Relaxed structures from a DFT study of Ni on Mo's site in free-standing monolayer 2H-MoTe2

They can include metastable forms and reference structures, such as a clean host or a free molecule. Learned potentials proposed many of the starting structures, and made any amorphous part.

A slab (Mo35NiTe72, charge -1, net moment 1 μB), relaxed in HSE06:
108
Lattice="21.0747 0 0 -10.5374 18.2512 0 0 0 20" pbc="T T F"
Te 1.747 5.139 8.146
Te -6.944 14.159 8.126
Te 6.943 14.158 8.126
Te 3.514 2.028 8.231
Te 7.023 2.015 8.224
Te 10.537 2.029 8.208
Te 14.049 2.015 8.224
Te 17.556 2.029 8.226
Te -1.748 5.136 8.15
Te 5.255 5.082 8.226
Te 8.776 5.068 8.219
Te 12.297 5.068 8.217
Te 15.819 5.082 8.227
Te -3.514 8.129 8.208
Te -0.001 8.131 8.232
Te 3.513 8.128 8.209
Te 7.025 8.113 8.204
Te 10.537 8.12 8.225
Te 14.049 8.113 8.205
Te -5.257 11.144 8.219
Te 5.256 11.144 8.22
Te -1.749 11.158 8.201
Te 1.748 11.158 8.201
Te 8.769 11.164 8.218
Te 12.305 11.165 8.219
Te -3.49 14.186 8.225
Te -0.001 14.188 8.205
Te 3.488 14.186 8.224
Te -5.219 17.195 8.162
Te -1.743 17.233 8.211
Te 1.742 17.233 8.21
Te 5.219 17.196 8.166
Te 10.536 14.225 8.274
Te 0 2.002 8.396
Te -8.81 17.239 8.39
Te 8.807 17.238 8.387
Ni -0.005 0.008 10
Mo 10.538 0.005 10
Mo 8.786 3.033 10
Mo 12.287 3.035 10
Mo 15.796 3.049 10
Mo 5.279 3.052 10
Mo -1.834 3.228 10
Mo 1.827 3.236 10
Mo -3.477 6.117 10
Mo 0.001 6.082 10
Mo 3.476 6.114 10
Mo 7.022 6.1 10
Mo 10.537 6.082 10
Mo 14.05 6.098 10
Mo 5.273 9.116 10
Mo 8.762 9.133 10
Mo 12.311 9.133 10
Mo 15.801 9.116 10
Mo -1.771 9.152 10
Mo 1.769 9.151 10
Mo 10.536 12.142 10
Mo -6.997 12.192 10
Mo -3.492 12.153 10
Mo -0.001 12.165 10
Mo 3.49 12.154 10
Mo 6.998 12.192 10
Mo -8.585 15.066 10
Mo 8.582 15.069 10
Mo -5.266 15.191 10
Mo -1.733 15.209 10
Mo 1.731 15.21 10
Mo 5.264 15.189 10
Mo -6.853 18.218 10
Mo -3.506 18.212 10
Mo 3.503 18.212 10
Mo 6.857 18.225 10
Te 0 2.003 11.605
Te -8.81 17.239 11.61
Te 8.807 17.238 11.613
Te 10.536 14.225 11.726
Te 3.515 2.028 11.769
Te 7.024 2.015 11.776
Te 10.537 2.029 11.792
Te 14.049 2.015 11.776
Te 17.556 2.029 11.774
Te 5.255 5.082 11.774
Te 8.776 5.068 11.781
Te 12.297 5.068 11.782
Te 15.818 5.082 11.773
Te -3.514 8.129 11.792
Te -0.001 8.131 11.768
Te 3.513 8.129 11.791
Te 7.025 8.113 11.796
Te 10.537 8.121 11.775
Te 14.049 8.113 11.795
Te -5.257 11.144 11.781
Te 5.256 11.144 11.78
Te -1.749 11.158 11.799
Te 1.748 11.158 11.799
Te 8.769 11.164 11.782
Te 12.305 11.165 11.781
Te -3.49 14.186 11.775
Te -0.001 14.188 11.795
Te 3.488 14.186 11.776
Te -5.219 17.195 11.838
Te -1.743 17.233 11.789
Te 1.742 17.233 11.79
Te 5.219 17.196 11.834
Te -1.749 5.137 11.85
Te 1.747 5.139 11.854
Te -6.945 14.159 11.874
Te 6.943 14.158 11.874

A slab (Mo35NiTe72, charge -2, net moment 2 μB), relaxed in HSE06:
108
Lattice="21.0747 0 0 -10.5374 18.2512 0 0 0 20" pbc="T T F"
Te -1.749 5.141 8.145
Te 1.748 5.14 8.147
Te -6.925 14.156 8.121
Te 6.922 14.158 8.114
Te 5.191 17.182 8.145
Te 3.518 2.025 8.233
Te 7.029 2.01 8.226
Te 10.537 2.028 8.211
Te 14.046 2.009 8.226
Te 17.557 2.022 8.237
Te 5.255 5.079 8.231
Te 8.777 5.07 8.22
Te 12.298 5.07 8.22
Te 15.82 5.08 8.231
Te -3.513 8.129 8.207
Te -0.001 8.128 8.234
Te 3.512 8.128 8.207
Te 7.024 8.116 8.206
Te 10.537 8.128 8.229
Te 14.05 8.117 8.206
Te -5.251 11.141 8.218
Te 5.251 11.141 8.219
Te -1.746 11.153 8.201
Te 1.746 11.152 8.2
Te 8.767 11.176 8.223
Te 12.306 11.176 8.222
Te -3.478 14.179 8.225
Te 0 14.179 8.203
Te 3.478 14.178 8.226
Te -5.19 17.185 8.152
Te -1.732 17.226 8.208
Te 1.734 17.226 8.209
Te 10.535 14.247 8.278
Te -0.001 1.98 8.419
Te -8.772 17.247 8.4
Te 8.785 17.248 8.414
Mo 10.538 0.001 10
Mo 5.286 3.045 10
Mo 8.789 3.035 10.001
Mo 12.286 3.035 10
Mo 15.789 3.046 10
Mo -1.83 3.244 10
Mo 1.834 3.241 10
Mo -3.473 6.122 10
Mo -0.003 6.08 10
Mo 3.473 6.122 10
Mo 7.024 6.103 10.001
Mo 10.538 6.086 10.001
Mo 14.05 6.103 10
Mo 1.77 9.149 10
Mo 5.269 9.115 10
Mo 8.758 9.14 10
Mo 12.314 9.14 10
Mo 15.805 9.116 10
Mo -1.771 9.15 10
Mo -3.484 12.146 10.001
Mo 3.485 12.145 10
Mo -6.983 12.188 10
Mo 0 12.159 10
Mo 6.981 12.193 10
Mo 10.536 12.153 10
Mo -8.557 15.045 10
Mo 8.545 15.035 10
Mo -5.241 15.189 10
Mo -1.722 15.202 10.001
Mo 1.722 15.202 10
Mo 5.244 15.19 10
Mo -6.796 18.212 10
Mo -3.484 18.203 10
Mo 3.489 18.2 10
Mo 6.785 18.205 10
Ni 10.551 18.202 10.001
Te -0.001 1.98 11.58
Te -8.772 17.247 11.6
Te 8.785 17.248 11.586
Te 10.535 14.248 11.722
Te 3.517 2.025 11.766
Te 7.029 2.01 11.775
Te 10.537 2.028 11.79
Te 14.046 2.009 11.774
Te 17.558 2.022 11.762
Te 5.255 5.079 11.77
Te 8.777 5.07 11.781
Te 12.298 5.07 11.781
Te 15.82 5.08 11.77
Te -3.513 8.129 11.794
Te -0.001 8.127 11.766
Te 3.512 8.128 11.794
Te 7.024 8.116 11.795
Te 10.537 8.128 11.772
Te 14.05 8.116 11.795
Te -5.251 11.141 11.783
Te 5.251 11.141 11.782
Te -1.746 11.153 11.8
Te 1.746 11.152 11.8
Te 8.767 11.176 11.778
Te 12.306 11.177 11.779
Te -3.478 14.179 11.776
Te 0 14.179 11.798
Te 3.478 14.178 11.775
Te -5.19 17.185 11.848
Te -1.732 17.226 11.793
Te 1.734 17.226 11.792
Te -1.749 5.14 11.855
Te 1.747 5.14 11.853
Te -6.925 14.156 11.879
Te 6.922 14.158 11.886
Te 5.192 17.182 11.855

A slab (Mo35NiTe72, charge +2), relaxed in r2SCAN+rVV10:
108
Lattice="21.2375 0 0 -10.6187 18.3922 0 0 0 20" pbc="T T F"
Te 7.097 2.044 8.211
Te 14.142 2.044 8.211
Te 3.584 2.058 8.171
Te 10.619 2.05 8.192
Te 17.654 2.058 8.171
Te -1.768 5.112 8.152
Te 1.769 5.113 8.152
Te 5.315 5.123 8.211
Te 8.853 5.116 8.202
Te 12.385 5.116 8.202
Te 15.923 5.123 8.211
Te 0 8.149 8.231
Te -3.546 8.169 8.203
Te 3.546 8.169 8.203
Te 7.087 8.179 8.192
Te 10.619 8.182 8.204
Te 14.151 8.179 8.192
Te -5.312 11.234 8.206
Te -1.767 11.231 8.196
Te 1.768 11.231 8.196
Te 5.313 11.234 8.206
Te 8.849 11.246 8.207
Te 12.388 11.246 8.207
Te -7.052 14.297 8.167
Te -3.536 14.301 8.22
Te 0 14.295 8.198
Te 3.537 14.301 8.22
Te 7.052 14.297 8.168
Te 10.619 14.314 8.189
Te -5.262 17.353 8.153
Te -1.758 17.371 8.201
Te 1.758 17.37 8.201
Te 5.263 17.353 8.153
Te -8.818 17.399 8.344
Te 8.819 17.399 8.344
Te 0 1.921 8.428
Mo 10.619 0.015 9.999
Mo 3.717 0.054 10
Mo 17.521 0.054 10.001
Mo 5.317 3.071 10
Mo 8.863 3.069 9.999
Mo 12.375 3.069 9.999
Mo 15.921 3.071 10
Mo 1.895 3.151 10
Mo 19.343 3.151 10.001
Mo 0 6.049 10
Mo -3.51 6.119 10
Mo 3.511 6.119 10
Mo 7.087 6.147 9.999
Mo 10.619 6.138 9.999
Mo 14.152 6.147 9.999
Mo -1.785 9.194 9.999
Mo 1.786 9.194 9.999
Mo 5.325 9.186 9.999
Mo 8.843 9.203 9.999
Mo 12.395 9.203 9.999
Mo 15.913 9.186 9.999
Mo -3.537 12.244 9.999
Mo 3.537 12.244 9.999
Mo -7.079 12.286 10
Mo 0 12.252 9.999
Mo 7.079 12.286 10
Mo 10.619 12.279 10
Mo -8.8 15.244 10
Mo 8.8 15.244 10.001
Mo -5.334 15.348 10
Mo -1.755 15.33 9.999
Mo 1.756 15.33 9.999
Mo 5.334 15.348 10
Ni 10.619 18.177 10.001
Mo -3.541 18.372 10
Mo 3.542 18.372 10
Te 0 1.921 11.573
Te -8.818 17.399 11.657
Te 8.82 17.399 11.657
Te 7.097 2.044 11.788
Te 14.141 2.044 11.788
Te 3.584 2.058 11.829
Te 10.619 2.05 11.807
Te 17.654 2.058 11.83
Te -1.768 5.113 11.848
Te 1.769 5.113 11.848
Te 5.316 5.124 11.789
Te 8.853 5.116 11.797
Te 12.385 5.116 11.797
Te 15.922 5.124 11.789
Te 0 8.149 11.768
Te -3.546 8.17 11.796
Te 3.546 8.17 11.796
Te 7.087 8.179 11.807
Te 10.619 8.182 11.795
Te 14.151 8.179 11.807
Te -5.312 11.234 11.793
Te -1.767 11.231 11.802
Te 1.768 11.231 11.802
Te 5.313 11.234 11.793
Te 8.849 11.246 11.792
Te 12.389 11.246 11.793
Te -7.051 14.296 11.833
Te -3.536 14.301 11.779
Te 0 14.295 11.801
Te 3.536 14.301 11.779
Te 7.052 14.296 11.833
Te 10.619 14.314 11.811
Te -5.261 17.352 11.847
Te -1.757 17.37 11.797
Te 1.758 17.37 11.798
Te 5.262 17.352 11.847

A slab (Mo35NiTe72, charge +2), relaxed in rev-vdW-DF2:
108
Lattice="21.2289 0 0 -10.6145 18.3848 0 0 0 20" pbc="T T F"
Te 3.576 2.057 8.149
Te 17.653 2.057 8.149
Te -1.765 5.112 8.132
Te 1.765 5.112 8.132
Te -7.052 14.293 8.149
Te 7.052 14.293 8.149
Te -5.27 17.346 8.136
Te 5.271 17.346 8.137
Te 7.09 2.04 8.197
Te 10.615 2.047 8.176
Te 14.14 2.04 8.197
Te 5.31 5.117 8.199
Te 8.848 5.111 8.187
Te 12.382 5.111 8.187
Te 15.919 5.117 8.199
Te 0 8.148 8.218
Te -3.544 8.165 8.189
Te 3.544 8.165 8.189
Te 7.083 8.173 8.175
Te 10.615 8.176 8.189
Te 14.146 8.173 8.175
Te -5.31 11.229 8.191
Te -1.767 11.228 8.18
Te 1.767 11.228 8.18
Te 5.31 11.229 8.191
Te 8.844 11.239 8.193
Te 12.385 11.239 8.193
Te -3.537 14.296 8.206
Te 0 14.29 8.181
Te 3.537 14.296 8.207
Te 10.614 14.301 8.168
Te -1.761 17.363 8.188
Te 1.761 17.363 8.188
Te -8.829 17.395 8.335
Te 8.829 17.395 8.335
Te 0 1.956 8.398
Mo 10.614 0.015 9.999
Mo 3.709 0.062 10
Mo 17.52 0.062 10.001
Mo 5.308 3.061 10
Mo 8.858 3.064 9.999
Mo 12.372 3.064 9.999
Mo 15.921 3.061 10
Mo 1.904 3.155 10
Mo 19.325 3.155 10.001
Mo 0 6.044 10
Mo -3.501 6.113 10
Mo 3.501 6.113 10
Mo 7.082 6.144 9.999
Mo 10.615 6.132 9.999
Mo 14.147 6.144 9.999
Mo -1.787 9.193 9.999
Mo 1.787 9.193 9.999
Mo 5.324 9.18 9.999
Mo 8.838 9.195 9.999
Mo 12.391 9.195 9.999
Mo 15.905 9.18 9.999
Mo -3.536 12.238 9.999
Mo 0 12.248 9.999
Mo 3.536 12.238 9.999
Mo -7.074 12.283 10
Mo 7.074 12.283 10
Mo 10.615 12.272 10
Mo 8.805 15.223 10.001
Mo 12.424 15.223 10
Mo -5.338 15.344 10
Mo -1.754 15.323 9.999
Mo 1.753 15.323 9.999
Mo 5.338 15.344 10
Ni 10.615 18.237 10.001
Mo -3.55 18.361 10
Mo 3.55 18.361 10
Te 0 1.956 11.602
Te -8.829 17.395 11.666
Te 8.83 17.395 11.666
Te 7.09 2.04 11.803
Te 10.614 2.047 11.823
Te 14.139 2.04 11.803
Te 5.31 5.117 11.8
Te 8.848 5.111 11.812
Te 12.381 5.111 11.812
Te 15.919 5.117 11.8
Te 0 8.148 11.781
Te -3.544 8.165 11.81
Te 3.544 8.165 11.81
Te 7.083 8.173 11.824
Te 10.615 8.176 11.81
Te 14.146 8.173 11.824
Te -5.31 11.229 11.808
Te -1.767 11.228 11.818
Te 1.767 11.228 11.818
Te 5.31 11.229 11.808
Te 8.844 11.239 11.806
Te 12.385 11.239 11.806
Te -3.537 14.296 11.792
Te 0 14.289 11.818
Te 3.537 14.296 11.793
Te 10.615 14.301 11.832
Te -1.761 17.363 11.811
Te 1.76 17.363 11.811
Te 3.577 2.057 11.851
Te 17.652 2.057 11.851
Te -1.765 5.113 11.868
Te 1.765 5.113 11.867
Te -7.051 14.292 11.851
Te 7.051 14.292 11.851
Te -5.27 17.346 11.863
Te 5.27 17.345 11.864

A slab (Mo35NiTe72, charge +1, net moment 3 μB), relaxed in rev-vdW-DF2:
108
Lattice="21.2289 0 0 -10.6145 18.3848 0 0 0 20" pbc="T T F"
Te -1.768 5.142 8.139
Te 1.768 5.143 8.138
Te -7.046 14.283 8.14
Te 7.045 14.283 8.14
Te -5.276 17.344 8.138
Te 5.277 17.343 8.14
Te 7.082 2.038 8.197
Te 10.615 2.046 8.179
Te 14.148 2.038 8.197
Te 3.554 2.051 8.17
Te 17.675 2.051 8.17
Te 5.306 5.114 8.197
Te 8.845 5.107 8.191
Te 12.384 5.107 8.19
Te 15.923 5.113 8.197
Te -3.543 8.175 8.189
Te 0 8.171 8.209
Te 3.544 8.175 8.19
Te 7.079 8.17 8.18
Te 10.614 8.171 8.19
Te 14.15 8.169 8.18
Te -5.306 11.228 8.189
Te -1.766 11.236 8.182
Te 1.766 11.236 8.183
Te 5.306 11.228 8.189
Te 8.839 11.233 8.198
Te 12.39 11.233 8.197
Te -3.538 14.299 8.209
Te 0 14.296 8.182
Te 3.538 14.298 8.209
Te 10.614 14.281 8.169
Te -1.762 17.365 8.189
Te 1.763 17.365 8.189
Te 0.001 2.022 8.362
Te -8.862 17.374 8.361
Te 8.862 17.373 8.36
Mo 3.696 0.028 10
Mo 10.615 0.013 10
Mo 17.535 0.029 10
Mo 5.308 3.064 10
Mo 8.854 3.059 10
Mo 12.375 3.06 10
Mo 15.922 3.064 10
Mo 1.873 3.186 10
Mo 19.356 3.183 10
Mo -3.511 6.13 10
Mo 0 6.09 10
Mo 3.511 6.13 10
Mo 7.076 6.138 10
Mo 10.615 6.128 10
Mo 14.153 6.137 10
Mo -1.782 9.202 10
Mo 1.782 9.202 10
Mo 5.319 9.186 10.001
Mo 8.838 9.187 10
Mo 12.391 9.187 10
Mo 15.911 9.186 10
Mo -3.536 12.24 10
Mo 3.535 12.24 10.001
Mo -7.061 12.278 10
Mo 0 12.256 10
Mo 7.061 12.279 10.001
Mo 10.615 12.257 10
Mo 8.795 15.171 10
Mo 12.433 15.171 10
Mo -5.34 15.339 10
Mo -1.754 15.326 10
Mo 1.754 15.326 10
Mo 5.339 15.339 10
Mo -3.55 18.361 10
Mo 3.55 18.36 10
Ni 10.614 18.382 10
Te 0.001 2.021 11.637
Te -8.862 17.374 11.639
Te 8.862 17.374 11.639
Te 7.082 2.038 11.803
Te 10.615 2.046 11.821
Te 14.147 2.038 11.803
Te 3.554 2.051 11.829
Te 17.675 2.051 11.83
Te 5.306 5.113 11.803
Te 8.845 5.106 11.809
Te 12.384 5.107 11.81
Te 15.923 5.114 11.803
Te -3.543 8.175 11.811
Te 0 8.171 11.791
Te 3.544 8.175 11.811
Te 7.079 8.169 11.821
Te 10.615 8.171 11.81
Te 14.15 8.169 11.82
Te -5.306 11.228 11.811
Te -1.767 11.236 11.818
Te 1.766 11.236 11.818
Te 5.306 11.228 11.812
Te 8.839 11.233 11.803
Te 12.39 11.233 11.803
Te -3.538 14.299 11.791
Te 0 14.296 11.818
Te 3.538 14.299 11.792
Te 10.614 14.281 11.831
Te -1.763 17.365 11.811
Te 1.763 17.365 11.811
Te -1.768 5.141 11.861
Te 1.768 5.142 11.862
Te -7.045 14.283 11.86
Te 7.045 14.283 11.86
Te -5.276 17.344 11.861
Te 5.277 17.344 11.861

A slab (Mo35NiTe72, net moment 2 μB), relaxed in rev-vdW-DF2:
108
Lattice="21.2289 0 0 -10.6145 18.3848 0 0 0 20" pbc="T T F"
Te -1.765 5.142 8.139
Te 1.764 5.141 8.139
Te -7.044 14.286 8.139
Te 7.044 14.286 8.139
Te -5.279 17.342 8.139
Te 5.279 17.342 8.139
Te 7.08 2.033 8.202
Te 10.614 2.043 8.184
Te 14.149 2.033 8.202
Te 3.555 2.052 8.173
Te 17.673 2.053 8.174
Te 5.301 5.115 8.202
Te 8.844 5.106 8.193
Te 12.385 5.106 8.193
Te 15.928 5.115 8.202
Te -3.54 8.179 8.189
Te 0 8.171 8.212
Te 3.54 8.179 8.188
Te 7.076 8.171 8.183
Te 10.614 8.173 8.193
Te 14.152 8.171 8.184
Te -5.301 11.23 8.189
Te -1.765 11.238 8.183
Te 1.764 11.238 8.182
Te 5.301 11.23 8.188
Te 8.835 11.237 8.202
Te 12.394 11.237 8.203
Te -3.538 14.299 8.213
Te 0 14.294 8.183
Te 3.537 14.299 8.212
Te 10.614 14.28 8.174
Te -1.761 17.361 8.188
Te 1.761 17.361 8.188
Te 0 2.014 8.368
Te -8.87 17.378 8.37
Te 8.87 17.378 8.368
Ni 0 -0.001 9.999
Mo 3.7 0.03 10
Mo 10.614 0.006 10
Mo 17.529 0.03 9.999
Mo 5.306 3.063 10
Mo 8.854 3.059 10
Mo 12.375 3.059 10
Mo 15.922 3.063 10
Mo 1.876 3.189 9.999
Mo 19.353 3.189 9.999
Mo -3.503 6.141 10
Mo 0 6.091 9.999
Mo 3.503 6.141 9.999
Mo 7.076 6.138 10
Mo 10.614 6.128 10
Mo 14.152 6.138 10
Mo -1.782 9.207 10
Mo 1.782 9.207 10
Mo 5.312 9.19 10
Mo 8.837 9.187 10
Mo 12.392 9.187 10
Mo 15.917 9.189 10.001
Mo -3.533 12.238 10.001
Mo 3.532 12.239 10
Mo -7.048 12.281 10.001
Mo 0 12.257 10
Mo 7.048 12.28 10
Mo 10.614 12.258 10
Mo 8.791 15.166 9.999
Mo 12.438 15.165 10
Mo -5.34 15.34 10
Mo -1.75 15.325 10.001
Mo 1.75 15.325 10
Mo 5.339 15.339 10
Mo -3.545 18.348 10
Mo 3.544 18.348 10
Te 0 2.013 11.63
Te -8.87 17.378 11.63
Te 8.87 17.378 11.631
Te 7.079 2.033 11.798
Te 10.614 2.043 11.817
Te 14.149 2.033 11.798
Te 3.554 2.053 11.826
Te 17.674 2.052 11.826
Te 5.3 5.115 11.797
Te 8.843 5.106 11.808
Te 12.385 5.106 11.808
Te 15.928 5.115 11.798
Te -3.54 8.179 11.812
Te 0 8.171 11.787
Te 3.54 8.179 11.811
Te 7.076 8.171 11.816
Te 10.614 8.173 11.808
Te 14.152 8.171 11.817
Te -5.302 11.23 11.813
Te -1.765 11.238 11.818
Te 1.765 11.238 11.818
Te 5.301 11.23 11.812
Te 8.835 11.237 11.798
Te 12.393 11.237 11.798
Te -3.538 14.299 11.788
Te 0 14.294 11.818
Te 3.538 14.299 11.788
Te 10.614 14.28 11.826
Te -1.761 17.361 11.812
Te 1.761 17.361 11.812
Te -1.764 5.141 11.86
Te 1.765 5.141 11.86
Te -7.045 14.286 11.861
Te 7.044 14.286 11.86
Te -5.28 17.343 11.861
Te 5.28 17.342 11.86

A slab (Mo35NiTe72, charge -1, net moment 1 μB), relaxed in rev-vdW-DF2:
108
Lattice="21.2289 0 0 -10.6145 18.3848 0 0 0 20" pbc="T T F"
Te -1.765 5.129 8.143
Te 1.766 5.127 8.145
Te -7.023 14.278 8.126
Te 7.023 14.278 8.126
Te -5.272 17.342 8.149
Te 5.272 17.34 8.147
Te 7.082 2.033 8.206
Te 10.615 2.043 8.189
Te 14.148 2.032 8.206
Te 3.567 2.057 8.165
Te 17.664 2.056 8.168
Te 5.3 5.12 8.209
Te 8.845 5.11 8.192
Te 12.386 5.109 8.193
Te 15.93 5.12 8.208
Te -3.535 8.18 8.184
Te 0.001 8.162 8.218
Te 3.536 8.18 8.184
Te 7.077 8.177 8.186
Te 10.615 8.183 8.199
Te 14.153 8.177 8.186
Te -5.296 11.229 8.193
Te -1.762 11.234 8.181
Te 1.762 11.234 8.181
Te 5.296 11.229 8.193
Te 8.837 11.251 8.201
Te 12.393 11.251 8.201
Te -3.528 14.297 8.211
Te 0 14.289 8.183
Te 3.528 14.297 8.21
Te 10.615 14.321 8.208
Te -1.756 17.358 8.184
Te 1.756 17.358 8.184
Te 0 1.963 8.407
Te -8.844 17.372 8.363
Te 8.843 17.372 8.363
Mo 3.713 0.056 10
Mo 17.514 0.051 10
Mo 5.307 3.065 10
Mo 8.855 3.065 10
Mo 12.375 3.065 10
Mo 15.922 3.065 10
Mo 1.893 3.171 10
Mo 19.34 3.175 10
Mo 0 6.08 10
Mo 7.083 6.145 10
Mo 10.615 6.131 10
Mo 14.148 6.145 10
Mo -3.496 6.153 10
Mo 3.497 6.154 10
Mo -5.305 9.187 10
Mo -1.783 9.208 10
Mo 1.784 9.207 10
Mo 5.305 9.187 10
Mo 8.833 9.202 10
Mo 12.397 9.202 10
Mo -3.522 12.239 10
Mo 3.523 12.239 10
Mo -7.044 12.285 10
Mo 0 12.251 10
Mo 7.044 12.284 10
Mo 10.615 12.265 10
Mo -8.726 15.183 10
Mo 8.726 15.182 10
Mo -5.327 15.324 10
Mo -1.745 15.324 10
Mo 1.746 15.324 10
Mo 5.327 15.324 10
Mo -3.527 18.341 10
Mo 3.529 18.341 10
Ni 10.615 18.281 10
Mo 0 18.383 10
Te 0 1.963 11.593
Te -8.843 17.372 11.637
Te 8.843 17.372 11.637
Te 7.082 2.033 11.794
Te 10.615 2.043 11.812
Te 14.148 2.032 11.795
Te 3.567 2.057 11.835
Te 17.664 2.056 11.833
Te 5.3 5.12 11.792
Te 8.845 5.11 11.808
Te 12.386 5.109 11.808
Te 15.93 5.12 11.792
Te -3.535 8.18 11.816
Te 0.001 8.162 11.782
Te 3.536 8.18 11.816
Te 7.077 8.177 11.815
Te 10.615 8.183 11.801
Te 14.153 8.177 11.815
Te -5.296 11.229 11.807
Te -1.762 11.234 11.819
Te 1.762 11.234 11.819
Te 5.296 11.229 11.807
Te 8.837 11.251 11.8
Te 12.393 11.251 11.8
Te -3.528 14.297 11.79
Te 0 14.289 11.817
Te 3.528 14.297 11.79
Te 10.615 14.321 11.792
Te -1.756 17.358 11.816
Te 1.756 17.358 11.816
Te -1.765 5.128 11.857
Te 1.766 5.127 11.855
Te -7.023 14.279 11.874
Te 7.023 14.279 11.874
Te -5.272 17.342 11.851
Te 5.272 17.341 11.853

A slab (Mo35NiTe72, charge -2), relaxed in rev-vdW-DF2:
108
Lattice="21.2289 0 0 -10.6145 18.3848 0 0 0 20" pbc="T T F"
Te 17.698 2.039 8.034
Te 0.039 2.199 8.008
Te -1.774 5.203 8
Te 1.792 5.157 8.042
Te 7.045 14.255 8.042
Te 5.222 17.319 8
Te 8.729 17.251 8.007
Te 3.578 1.988 8.115
Te 7.081 2.021 8.139
Te 10.604 2.033 8.111
Te 14.14 2.026 8.077
Te 5.304 5.093 8.136
Te 8.844 5.101 8.118
Te 12.384 5.107 8.105
Te 15.93 5.126 8.077
Te -3.543 8.207 8.094
Te 0.005 8.201 8.103
Te 3.544 8.187 8.1
Te 7.078 8.17 8.112
Te 10.619 8.175 8.118
Te 14.156 8.185 8.111
Te 1.757 11.242 8.097
Te 5.296 11.222 8.1
Te 8.856 11.245 8.136
Te 12.405 11.242 8.139
Te -5.305 11.259 8.121
Te -1.779 11.258 8.112
Te -0.025 14.296 8.112
Te 3.515 14.28 8.103
Te 10.682 14.292 8.115
Te -1.789 17.35 8.121
Te 1.735 17.35 8.094
Te -7.108 14.345 8.187
Te -3.57 14.317 8.16
Te -5.363 17.368 8.187
Te -9.173 17.553 8.567
Ni 20.529 0.404 9.578
Mo 15.929 3.06 9.846
Mo -1.754 3.194 9.789
Mo 6.971 18.307 9.789
Mo 5.314 3.044 9.942
Mo 8.854 3.062 9.93
Mo 12.39 3.053 9.901
Mo 1.913 3.163 9.872
Mo -3.511 6.148 9.881
Mo -0.006 6.124 9.872
Mo 7.082 6.135 9.923
Mo 10.618 6.126 9.92
Mo 14.166 6.128 9.901
Mo 3.509 6.16 9.91
Mo -5.3 9.204 9.921
Mo -1.774 9.21 9.908
Mo 1.78 9.212 9.91
Mo 5.304 9.195 9.919
Mo 8.843 9.184 9.923
Mo 12.39 9.186 9.93
Mo 3.527 12.237 9.91
Mo -3.535 12.252 9.942
Mo 0.001 12.256 9.922
Mo 7.035 12.266 9.91
Mo 10.635 12.261 9.942
Mo 8.831 15.147 9.872
Mo -1.764 15.32 9.942
Mo 1.751 15.316 9.908
Mo 5.308 15.328 9.873
Mo -0.007 18.373 9.921
Mo 3.535 18.351 9.881
Mo 3.58 0.053 10.046
Mo -7.045 12.253 9.951
Mo -5.325 15.331 9.996
Mo 12.359 15.259 10.046
Mo -3.519 18.36 9.951
Te 0.055 1.906 11.424
Te 8.991 17.384 11.425
Te 17.751 2.008 11.58
Te 7.09 2.037 11.745
Te 10.633 2.038 11.723
Te 14.19 2.029 11.677
Te -1.752 5.096 11.699
Te 1.75 5.13 11.723
Te 5.295 5.12 11.713
Te 8.849 5.108 11.731
Te 12.402 5.096 11.71
Te 15.952 5.081 11.677
Te -3.529 8.163 11.713
Te 0.001 8.163 11.691
Te 3.533 8.182 11.729
Te 7.073 8.173 11.731
Te 10.616 8.168 11.731
Te 14.166 8.157 11.723
Te -1.76 11.23 11.737
Te 1.767 11.236 11.732
Te 5.296 11.234 11.729
Te 8.828 11.24 11.713
Te 12.395 11.226 11.745
Te 0.009 14.294 11.737
Te 3.545 14.302 11.691
Te 7.047 14.304 11.723
Te 1.78 17.359 11.713
Te 5.325 17.354 11.699
Te 3.543 2.094 11.788
Te -5.292 11.225 11.755
Te -7.071 14.279 11.815
Te -3.528 14.293 11.759
Te 10.573 14.27 11.788
Te -5.287 17.369 11.815
Te -1.753 17.356 11.755
Te -8.705 17.283 12
